Relaxed structures: P4/mbm Nb3Si2(110) on Fm-3m CaO(100)

3 cells of Nb3Si2(110) on 9 of CaO(100), with [1-11] along [011]; the film is strained by +3.8% and −0.1% in the plane and −1.0% along its normal. The learned potential PET-MAD placed the film on the substrate, for up to three pairs of terminations. DFT then relaxed up to 6 Å on each side of the interface, with the rest of the substrate held and the rest of the film rigid, and the same atoms of each slab alone.

The strained slab of P4/mbm Nb3Si2(110) alone (54 Nb and 36 Si atoms), relaxed in r2SCAN+rVV10:
90
Lattice="-10.1675 0 0 -3.3892 -10.1675 0 0 0 26.88" pbc="T T F"
Si -9.415 -7.804 6.503
Si -8.285 -4.415 6.504
Si -7.155 -1.026 6.504
Nb -11.773 -8.86 6.752
Nb -10.643 -5.471 6.752
Nb -9.514 -2.081 6.752
Si -3.908 -9.94 7.449
Si -2.778 -6.551 7.449
Si -1.648 -3.161 7.449
Nb -8.938 -9.892 8.119
Nb -7.808 -6.503 8.119
Nb -6.678 -3.114 8.119
Nb -6.116 -9.03 8.654
Nb -4.986 -5.641 8.654
Nb -3.857 -2.252 8.654
Nb -10.669 -7.354 8.814
Nb -9.539 -3.965 8.814
Nb -8.409 -0.576 8.814
Nb -3.438 -8.175 9.462
Nb -2.308 -4.785 9.462
Nb -1.178 -1.396 9.462
Si -8.388 -8.2 9.901
Si -7.258 -4.811 9.901
Si -6.129 -1.422 9.901
Si -5.1 -9.434 11.069
Nb -10.573 -9.296 11.123
Nb -6.336 -7.064 11.129
Si -11.853 -6.921 11.086
Si -3.971 -6.045 11.069
Nb -9.443 -5.907 11.123
Nb -5.207 -3.674 11.129
Si -10.723 -3.532 11.086
Si -2.841 -2.655 11.069
Nb -8.313 -2.518 11.123
Nb -4.077 -0.285 11.129
Si -9.594 -0.143 11.086
Si -8.461 -8.181 12.286
Si -7.331 -4.792 12.286
Si -6.202 -1.402 12.286
Nb -3.379 -8.182 12.702
Nb -2.249 -4.793 12.702
Nb -1.119 -1.404 12.702
Nb -6.201 -9.027 13.44
Nb -10.72 -7.333 13.439
Nb -5.071 -5.637 13.44
Nb -9.591 -3.944 13.439
Nb -3.941 -2.248 13.44
Nb -8.461 -0.555 13.439
Nb -9.027 -9.874 14.178
Nb -7.897 -6.485 14.178
Nb -6.768 -3.096 14.178
Si -3.941 -9.876 14.593
Si -2.812 -6.487 14.593
Si -1.682 -3.098 14.593
Nb -11.989 -8.759 15.739
Nb -10.86 -5.37 15.739
Nb -9.73 -1.981 15.739
Si -7.315 -8.622 15.809
Si -9.58 -7.752 15.771
Nb -4.955 -7.603 15.758
Si -6.185 -5.232 15.809
Si -8.451 -4.362 15.771
Nb -3.826 -4.213 15.758
Si -5.056 -1.843 15.809
Si -7.321 -0.973 15.771
Nb -2.696 -0.824 15.758
Si -3.996 -9.87 16.956
Si -2.866 -6.481 16.956
Si -1.736 -3.092 16.956
Nb -9.002 -9.872 17.388
Nb -7.872 -6.482 17.388
Nb -6.743 -3.093 17.388
Nb -10.747 -7.321 18.051
Nb -9.618 -3.932 18.051
Nb -8.488 -0.543 18.051
Nb -6.239 -9.043 18.178
Nb -5.109 -5.653 18.178
Nb -3.979 -2.264 18.178
Nb -3.405 -8.199 18.753
Nb -2.276 -4.809 18.753
Nb -1.146 -1.42 18.753
Si -8.472 -8.127 19.383
Si -7.342 -4.738 19.383
Si -6.212 -1.349 19.383
Nb -10.789 -9.192 20.139
Nb -9.659 -5.803 20.139
Nb -8.529 -2.413 20.139
Si -12.009 -6.866 20.355
Si -10.88 -3.477 20.355
Si -9.75 -0.088 20.355
